Relaxed surfaces of Y2Zr3Si4 (P41212)

Miller indices refer to the conventional cell with roughly a = 7.3 Å, c = 13.4 Å. A slab's termination, or an adsorbate's site, needn't be the most stable one. Unless it was free, the lattice is the bulk crystal's, which may come from another functional.

A (113) slab (48 Si, 24 Y and 36 Zr atoms), relaxed in r2SCAN with the first 42 atoms held:
108
Lattice="10.3798 0 0 5.1899 20.6022 0 0 0 26.686" pbc="T T F"
Y 7.02 13.294 11.328
Zr 5.958 1.054 11.45
Zr 0.731 1.014 11.46
Y 12.16 18.232 11.513
Si 12.18 9.658 11.848
Zr 5.19 18.563 11.886
Zr 8.544 2.705 12.238
Y 3.409 7.126 12.21
Zr 4.459 10.514 12.153
Zr 9.612 10.499 12.191
Zr 4.422 15.512 12.285
Zr 9.649 15.497 12.323
Y 8.599 18.885 12.267
Zr 10.38 7.448 12.591
Si 6.99 16.353 12.629
Zr 5.958 4.356 13.027
Zr 11.111 4.395 13.017
Y 6.971 7.779 12.964
Y 12.21 12.717 13.149
Si 8.572 5.307 13.331
Si 12.188 15.678 13.271
Si 4.869 12.985 13.428
Si 9.128 12.963 13.391
Y 3.36 1.686 13.782
Si 6.441 20.199 13.816
Si 10.701 20.165 13.789
Si 3.39 4.576 13.908
Zr 7.026 11.045 13.938
Si 13.77 17.513 13.968
Si 6.441 1.89 14.06
Si 10.701 1.924 14.086
Y 13.74 20.404 14.094
Si 4.869 9.104 14.448
Si 9.128 9.126 14.485
Si 8.572 16.782 14.545
Si 1.808 6.411 14.605
Y 12.21 9.372 14.727
Zr 5.958 17.734 14.849
Y 6.971 14.31 14.912
Zr 11.111 17.694 14.858
Si 6.99 5.736 15.246
Zr 10.38 14.641 15.285
Si 4.688 16.942 7.781
Si 9.334 17.098 7.846
Si 12.16 14.081 7.961
Y 12.208 17.132 7.997
Si 6.985 13.508 8.47
Zr 9.598 14.531 8.739
Zr 4.371 14.421 8.762
Y 8.586 11.095 8.927
Zr 14.917 19.31 9.012
Zr 9.638 19.501 9.048
Y 8.48 2.075 9.076
Zr 5.239 11.342 9.191
Si 12.287 20.105 9.18
Y 12.171 11.702 9.649
Y 7.016 16.701 9.599
Zr 11.142 8.31 9.779
Zr 5.863 8.353 9.753
Si 3.357 9.283 9.872
Si 7.05 19.629 9.941
Si 14.305 16.856 10.05
Si 10.049 16.956 10.099
Si 10.643 3.498 10.418
Si 6.467 3.563 10.439
Y 8.551 5.615 10.446
Si 8.551 8.537 10.514
Si 11.547 5.779 10.639
Zr 12.195 14.974 10.567
Y 3.383 3.72 10.655
Si 3.359 0.815 10.786
Si 5.641 5.886 10.788
Si 10.038 13.054 11.038
Si 3.965 13.032 11.095
Si 8.575 0.064 11.158
Si 6.99 10.365 11.211
Y 8.538 3.19 15.532
Zr 9.693 6.543 15.471
Zr 4.41 6.621 15.479
Y 13.787 14.975 15.662
Zr 9.576 11.537 15.782
Zr 4.435 11.607 15.764
Zr 8.546 19.421 15.767
Zr 5.108 3.594 15.994
Si 12.149 12.451 15.964
Y 1.765 3.889 16.251
Zr 0.774 0.399 16.44
Zr 5.978 0.449 16.433
Y 7.03 8.757 16.501
Si 3.4 1.496 16.714
Si 6.994 11.687 16.735
Si 10.09 8.918 16.792
Si 3.978 8.964 16.966
Si 8.576 0.768 17.054
Y 13.73 18.49 17.164
Zr 1.844 7.226 17.269
Si 8.552 13.603 17.334
Si 11.656 16.32 17.288
Si 5.43 16.361 17.345
Si 6.418 18.569 17.412
Si 10.704 18.604 17.394
Y 8.525 16.473 17.457
Zr 5.858 13.79 18.03
Y 12.094 10.497 18.07
Si 3.333 12.9 18.134
Zr 11.121 13.796 18.081
Zr 5.087 10.873 18.555
Zr 13.731 15.471 18.86

A (201) slab (48 Si, 24 Y and 36 Zr atoms), relaxed in r2SCAN with the first 46 atoms held:
108
Lattice="7.3396 0 0 0 27.9644 0 0 0 25.9918" pbc="T T F"
Si 1.506 24.158 11.003
Y 6.223 25.547 11.009
Si 6.946 20.611 11.191
Zr 2.372 21.479 11.211
Si 5.17 22.4 11.2
Zr 6.28 12.722 11.314
Zr 2.61 26.7 11.259
Si 1.5 17.022 11.373
Zr 6.042 17.943 11.362
Si 3.276 18.811 11.383
Si 5.84 9.964 11.621
Y 2.553 13.875 11.565
Si 5.176 15.264 11.571
Si 2.624 6.414 11.82
Si 5.833 2.91 12.014
Zr 1.298 10.752 12.097
Si 4.063 11.511 12.519
Y 7.305 7.649 12.553
Y 1.117 4.11 12.712
Y 0.035 0.553 12.938
Zr 3.644 8.789 12.922
Zr 0.026 22.753 12.917
Si 4.716 27.082 12.944
Zr 1.06 19.245 13.035
Zr 4.73 5.231 13.08
Zr 3.696 1.723 13.197
Zr 7.314 15.687 13.193
Y 3.705 23.923 13.177
Si 1.046 25.36 13.17
Y 4.787 20.366 13.403
Si 0.394 12.966 13.596
Y 3.635 16.828 13.561
Zr 4.968 13.725 14.018
Si 2.164 21.567 14.101
Si 6.294 18.063 14.295
Si 1.506 9.213 14.544
Y 6.223 10.602 14.55
Si 2.17 14.513 14.494
Si 6.946 5.666 14.732
Si 5.17 7.455 14.742
Zr 2.372 6.534 14.753
Zr 2.61 11.755 14.801
Si 1.5 2.077 14.914
Zr 6.042 2.997 14.903
Si 3.276 3.865 14.924
Zr 6.28 25.741 14.855
Si 6.866 7.628 7.743
Zr 2.412 8.256 7.699
Zr 5.96 4.9 7.816
Si 5.062 9.167 7.77
Si 3.254 5.692 7.871
Zr 6.319 27.745 7.889
Si 1.528 4.027 7.984
Y 2.525 0.963 8.099
Si 5.18 2.246 8.132
Si 5.926 25.032 8.154
Si 2.548 21.507 8.405
Zr 1.248 25.715 8.539
Si 5.922 17.885 8.567
Si 4.078 26.455 8.912
Y 7.26 22.638 9.057
Y 1.141 19.08 9.179
Zr 7.338 9.818 9.322
Y 7.249 15.404 9.405
Zr 3.671 23.723 9.354
Zr 1.054 6.211 9.499
Si 4.651 14.091 9.516
Zr 4.688 20.107 9.499
Y 3.736 10.971 9.601
Zr 0.012 2.667 9.664
Si 1.049 12.274 9.698
Zr 3.814 16.659 9.678
Y 4.772 7.308 9.972
Y 3.632 3.816 10.108
Si 0.442 27.887 10.059
Zr 4.973 0.7 10.487
Si 2.158 8.588 10.485
Si 6.297 5.028 10.752
Si 2.172 1.473 10.979
Si 5.197 0.282 15.135
Y 2.556 26.872 15.076
Si 2.686 19.335 15.238
Si 5.841 22.922 15.17
Si 5.858 15.956 15.492
Zr 1.305 23.772 15.607
Si 4.095 24.51 16.044
Y 1.2 17.046 16.123
Y 0.031 20.597 16.075
Zr 0.141 7.817 16.437
Y 0.014 13.487 16.409
Zr 3.596 21.746 16.44
Si 4.678 12.282 16.457
Zr 4.657 18.205 16.542
Zr 1.016 4.37 16.618
Si 0.963 10.393 16.601
Zr 3.772 14.801 16.614
Y 3.569 9.065 16.705
Zr 0.009 0.759 16.772
Y 4.811 5.402 16.927
Y 3.608 1.835 17.048
Si 0.415 25.998 17.187
Si 2.248 6.598 17.549
Zr 4.917 26.715 17.577
Si 6.224 2.979 17.712
Si 2.261 27.419 17.937
Si 1.469 22.309 17.989
Y 6.183 23.597 17.985
Zr 2.645 24.695 18.221

A (210) slab (64 Si, 32 Y and 48 Zr atoms), relaxed in r2SCAN with the first 55 atoms held:
144
Lattice="13.492 0 0 0 16.4119 0 0 0 28.463" pbc="T T F"
Si 2.53 13.745 11.933
Zr 8.423 0.705 11.96
Zr 10.119 3.383 12.043
Y 9.62 8.864 11.994
Y 10.618 14.302 12.09
Si 5.903 15.942 12.078
Si 0.885 4.959 12.23
Zr 11.796 6.068 12.168
Zr 5.069 2.092 12.423
Y 6.247 10.378 12.446
Y 0.499 15.785 12.636
Zr 1.696 7.524 12.653
Si 5.861 4.755 12.84
Si 9.234 11.753 12.936
Si 0.843 10.169 12.986
Si 11.004 0.767 13.069
Si 4.258 12.362 13.139
Si 7.589 2.961 13.222
Si 2.488 1.377 13.272
Si 12.607 8.374 13.369
Zr 8.442 5.605 13.555
Y 7.245 13.756 13.572
Y 12.993 2.752 13.762
Zr 11.815 11.037 13.786
Zr 5.05 7.062 14.041
Si 7.631 8.171 13.978
Si 12.649 13.599 14.13
Y 3.872 15.239 14.119
Y 2.874 4.266 14.215
Zr 3.373 9.747 14.165
Zr 1.677 12.425 14.248
Si 9.276 15.796 14.275
Si 10.962 4.806 14.424
Zr 6.746 0.58 14.645
Zr 0 5.984 14.846
Si 4.216 1.759 15.067
Si 2.53 7.18 15.215
Zr 8.423 10.552 15.242
Y 9.62 2.299 15.276
Zr 10.119 13.23 15.326
Y 10.618 7.738 15.372
Si 5.903 9.377 15.361
Zr 11.796 15.915 15.45
Si 0.885 14.806 15.513
Y 6.247 3.813 15.729
Zr 5.069 11.939 15.705
Zr 1.696 0.96 15.936
Y 0.499 9.22 15.918
Si 5.861 14.603 16.122
Si 9.234 5.188 16.218
Si 0.843 3.604 16.269
Si 4.258 5.797 16.422
Si 11.004 10.614 16.351
Si 7.589 12.808 16.504
Si 2.488 11.224 16.555
Y 2.877 0.927 7.837
Si 9.309 12.662 7.868
Si 10.907 1.663 7.965
Zr 6.714 13.572 8.2
Zr 13.413 2.631 8.327
Si 4.318 14.958 8.541
Si 2.384 3.695 8.625
Y 9.686 15.495 8.693
Zr 8.367 7.281 8.815
Zr 10.074 10.03 8.811
Y 10.704 4.46 8.901
Si 6.023 6.147 8.857
Zr 11.775 12.595 8.943
Si 0.725 11.593 9.018
Zr 5.064 8.591 9.193
Y 6.306 0.507 9.3
Y 0.582 5.87 9.438
Zr 1.781 14.064 9.376
Si 5.775 11.254 9.55
Si 0.787 0.288 9.649
Si 11.015 7.395 9.645
Si 9.236 1.956 9.662
Si 4.238 2.492 9.82
Si 7.59 9.533 9.944
Si 2.495 8.035 10.033
Si 12.614 14.915 10.08
Y 7.204 3.958 10.32
Zr 8.365 12.132 10.357
Zr 11.783 1.17 10.538
Y 13.046 9.355 10.492
Si 7.658 14.727 10.649
Y 3.874 5.418 10.715
Si 12.664 3.725 10.839
Zr 5.088 13.611 10.797
Y 2.897 10.873 10.86
Zr 3.353 16.299 10.891
Zr 1.682 2.552 10.996
Si 9.289 5.957 10.99
Si 10.948 11.337 11.141
Zr 6.752 7.173 11.394
Zr 0.004 12.561 11.571
Si 4.202 8.327 11.792
Si 12.582 1.806 16.648
Y 7.255 7.204 16.806
Zr 8.418 15.451 16.873
Y 12.99 12.613 17.013
Zr 11.848 4.506 17.08
Si 7.677 1.63 17.287
Zr 5.084 0.499 17.352
Zr 3.389 3.172 17.424
Si 12.647 7.064 17.415
Zr 1.653 5.823 17.514
Y 3.835 8.651 17.468
Y 2.886 14.129 17.51
Si 9.304 9.234 17.564
Si 10.94 14.657 17.697
Zr 6.724 10.417 17.913
Zr 0.011 15.814 18.097
Si 4.155 11.639 18.339
Si 2.531 0.645 18.475
Si 5.942 2.825 18.588
Zr 8.435 4.035 18.614
Zr 10.118 6.666 18.641
Y 9.634 12.104 18.646
Si 0.969 8.23 18.707
Zr 11.891 9.366 18.744
Y 10.639 1.168 18.767
Zr 5.061 5.362 18.999
Y 6.279 13.593 18.973
Y 0.446 2.673 19.18
Zr 1.572 10.828 19.19
Si 5.95 8.041 19.37
Si 9.259 14.967 19.506
Si 11 4.064 19.594
Si 0.861 13.431 19.551
Si 7.603 6.357 19.667
Si 2.513 4.605 19.824
Si 12.471 11.778 19.836
Y 7.226 0.538 19.928
Si 4.365 15.645 19.895
Y 13.1 6.081 20.137
Zr 8.5 8.94 20.058
Zr 11.825 14.406 20.289
Zr 4.93 10.301 20.435
Y 3.88 2.159 20.465
Si 7.343 11.319 20.504
Si 12.812 0.426 20.637
Zr 3.417 13.051 20.603
Zr 1.676 15.704 20.664

A (211) slab (64 Si, 32 Y and 48 Zr atoms), relaxed in r2SCAN with the first 59 atoms held:
144
Lattice="15.3592 0 0 7.0147 14.8373 0 0 0 28.8903" pbc="T T F"
Zr 10.054 10.412 11.912
Zr 20.863 12.982 11.972
Si 11.791 0.058 12.057
Si 14.158 0.924 12.094
Si 11.844 8.243 12.151
Zr 12.145 2.836 12.275
Si 5.905 3.95 12.408
Zr 6.194 6.647 12.545
Y 16.658 9.691 12.531
Si 15.61 12.458 12.693
Si 13.899 4.841 12.807
Si 3.439 7.158 12.761
Y 10.765 13.651 12.847
Zr 8.646 3.953 12.889
Si 2.704 1.504 13.05
Si 7.939 8.768 13.138
Y 13.178 10.836 13.204
Zr 11.263 5.678 13.371
Y 9.344 0.511 13.534
Zr 15.585 2.744 13.517
Zr 18.246 12.516 13.701
Y 4.812 9.705 13.768
Zr 7.604 14.448 13.837
Y 3.384 4.364 13.91
Si 8.608 6.467 13.918
Zr 13.857 7.422 13.888
Si 13.872 13.703 14.029
Zr 7.956 11.311 14.113
Y 5.83 1.568 14.177
Zr 10.416 8.537 14.443
Si 10.704 3.05 14.577
Si 15.637 5.353 14.559
Si 10.711 11.236 14.662
Si 20.901 12.584 14.659
Y 12.824 0.505 14.862
Si 4.737 6.968 14.913
Zr 6.546 4.809 15.101
Zr 17.355 7.379 15.161
Si 15.298 9.292 15.246
Si 8.336 2.639 15.34
Si 17.665 10.158 15.283
Zr 15.652 12.07 15.464
Si 9.413 13.184 15.597
Zr 2.687 1.044 15.735
Y 13.151 4.088 15.72
Si 15.291 1.555 15.95
Si 12.103 6.855 15.883
Y 7.258 8.048 16.036
Si 17.406 14.075 15.996
Zr 12.154 13.187 16.078
Si 6.211 10.738 16.239
Si 4.431 3.165 16.327
Y 9.671 5.233 16.394
Zr 7.755 0.075 16.56
Y 12.851 9.745 16.723
Zr 19.093 11.978 16.707
Zr 14.739 6.913 16.891
Y 16.664 4.101 16.957
Zr 19.456 8.845 17.027
Si 13.99 10.044 7.873
Y 12.913 12.653 7.949
Si 15.548 1.834 8.352
Si 4.874 3.319 8.688
Zr 6.464 1.151 8.773
Zr 2.081 3.64 8.78
Si 15.41 5.623 8.986
Si 15.319 13.931 8.996
Si 17.602 6.409 9.075
Zr 15.716 8.409 9.072
Si 9.455 9.56 9.313
Y 13.238 0.469 9.36
Zr 9.611 12.171 9.405
Si 12.07 3.235 9.563
Zr 12.1 9.621 9.674
Si 6.994 12.862 9.68
Y 7.268 4.429 9.751
Si 17.396 10.417 9.764
Si 11.375 14.349 9.815
Si 6.145 7.181 9.935
Y 9.692 1.575 10.073
Zr 14.841 11.303 10.145
Y 12.912 6.118 10.339
Zr 19.056 8.295 10.282
Zr 14.724 3.316 10.368
Y 1.371 0.473 10.554
Zr 4.131 5.202 10.576
Y 6.873 10.01 10.601
Si 12.116 12.079 10.74
Zr 17.35 13.031 10.715
Si 10.401 4.469 10.836
Zr 4.488 1.996 11.021
Y 9.288 7.21 11.01
Si 19.143 10.918 11.345
Zr 13.828 14.154 11.314
Si 7.224 1.981 11.445
Si 14.229 8.641 11.362
Si 2.042 3.337 11.467
Si 8.24 12.557 11.745
Y 16.337 6.114 11.761
Si 5.086 0.869 17.116
Zr 10.354 1.808 17.063
Y 6.896 13.603 17.089
Si 10.361 8.13 17.23
Y 9.333 10.814 17.324
Zr 4.456 5.692 17.379
Zr 6.967 2.875 17.595
Si 14.237 12.257 17.826
Si 19.149 14.604 17.768
Si 7.228 5.593 17.923
Si 17.36 7.001 17.859
Y 16.309 9.767 18.039
Si 1.242 1.405 18.089
Zr 13.854 1.778 18.297
Zr 10.019 14.033 18.266
Si 11.784 3.624 18.437
Si 14.168 4.521 18.462
Si 11.835 11.876 18.496
Zr 12.154 6.451 18.629
Si 5.984 7.559 18.677
Y 16.744 13.303 18.836
Zr 6.227 10.206 18.897
Si 8.621 1.227 19.119
Si 13.894 8.492 19.137
Y 3.725 2.474 19.185
Si 18.89 10.758 19.2
Zr 8.66 7.686 19.323
Si 2.582 5.187 19.497
Y 13.126 14.45 19.549
Si 7.908 12.42 19.561
Y 9.304 4.105 19.806
Zr 15.486 6.362 19.813
Zr 11.274 9.266 19.812
Zr 11.308 1.313 20.045
Y 20.288 13.358 20.041
Y 18.883 7.931 20.107
Zr 15.948 3.268 20.18
Si 8.698 10.228 20.194
Zr 13.706 10.928 20.178
Zr 0.916 0.192 20.402
Zr 10.51 12.242 20.736
Si 10.554 6.482 20.754
Si 3.567 0.107 20.905
Si 13.877 1.399 21.034
Y 12.798 4.189 21.06

A (103) slab (48 Si, 24 Y and 36 Zr atoms), relaxed in r2SCAN:
108
Lattice="7.3396 0 0 0 25.8237 0 0 0 26.9485" pbc="T T F"
Y 1.116 0.573 7.803
Si 1.421 23.536 7.93
Zr 1.56 11.925 8.044
Si 4.731 16.359 8.357
Zr 0.073 21.352 8.375
Zr 6.021 24.176 8.486
Si 2.561 2.886 8.617
Si 1.92 19.582 8.712
Zr 4.675 1.195 8.785
Si 1.468 9.315 8.763
Si 4.077 12.38 8.79
Zr 6.158 14.083 8.755
Si 2.015 5.207 9.097
Si 3.285 24.742 9.053
Zr 0.098 7.017 9.2
Y 7.238 17.568 9.212
Y 3.618 21.814 9.284
Y 2.594 14.782 9.631
Y 6.248 10.427 9.654
Y 3.621 7.575 10.015
Y 7.294 3.31 10.059
Zr 3.741 18.206 10.097
Si 6.924 0.366 10.205
Si 5.823 19.934 10.195
Si 0.467 12.756 10.436
Si 5.199 15.826 10.643
Zr 1.068 23.957 10.614
Zr 2.612 11.019 10.66
Si 6.268 22.283 10.684
Zr 2.402 1.001 10.829
Zr 3.675 3.928 10.889
Si 5.846 5.691 10.908
Si 1.079 8.738 11.082
Si 5.176 1.709 11.442
Zr 4.994 13.035 11.355
Y 1.099 20.291 11.537
Si 1.518 17.288 11.628
Y 4.781 24.553 11.633
Zr 1.305 5.932 11.753
Zr 0.025 15.051 12.037
Si 4.754 10.2 12.094
Si 2.188 13.301 12.22
Zr 6.048 17.949 12.291
Si 1.549 3.141 12.492
Zr 6.258 7.903 12.486
Si 2.638 22.557 12.46
Si 4.055 6.181 12.571
Zr 4.742 20.853 12.567
Zr 0.04 0.804 12.939
Si 3.284 18.567 12.875
Y 0.055 11.259 13.026
Si 2.181 24.944 12.991
Y 3.637 15.623 13.114
Y 6.253 4.156 13.427
Y 2.583 8.576 13.522
Y 7.307 22.932 13.835
Y 3.725 1.473 13.923
Zr 3.709 11.927 14.009
Si 5.851 13.611 13.957
Si 6.954 19.988 14.074
Si 0.385 6.55 14.378
Zr 1.072 17.702 14.382
Zr 2.588 4.829 14.463
Si 5.218 9.59 14.456
Si 6.308 15.998 14.489
Zr 2.378 20.606 14.657
Si 5.858 25.255 14.728
Si 1.084 2.531 14.854
Zr 3.695 23.504 14.912
Zr 4.975 6.8 15.196
Y 1.111 14.002 15.316
Si 5.188 21.268 15.32
Y 4.769 18.264 15.411
Si 1.506 11.022 15.507
Zr 1.324 25.52 15.593
Si 4.748 3.993 15.867
Si 2.176 7.041 16.04
Zr 0.006 8.803 16.059
Zr 6.072 11.73 16.119
Zr 6.282 1.712 16.288
Zr 4.738 14.598 16.334
Si 2.598 16.272 16.265
Si 1.529 22.729 16.305
Si 4.137 25.799 16.512
Si 3.255 12.365 16.744
Si 2.153 18.621 16.753
Y 7.291 5.156 16.934
Y 3.624 9.421 16.89
Zr 0.071 20.349 16.852
Y 2.578 2.304 17.294
Y 6.264 23.773 17.318
Zr 3.768 5.714 17.749
Y 7.288 16.741 17.665
Y 3.569 20.987 17.737
Si 5.685 7.525 17.852
Si 6.955 13.813 17.896
Si 0.408 0.352 18.159
Si 5.138 3.417 18.186
Zr 1.005 11.537 18.164
Si 5.59 18.973 18.237
Zr 2.488 24.472 18.194
Si 6.231 9.846 18.331
Zr 2.351 14.379 18.463
Zr 3.743 17.203 18.573
Si 1.061 22.196 18.591
Zr 5.229 0.807 18.904
Si 5.091 15.019 19.019
Y 4.786 12.159 19.145
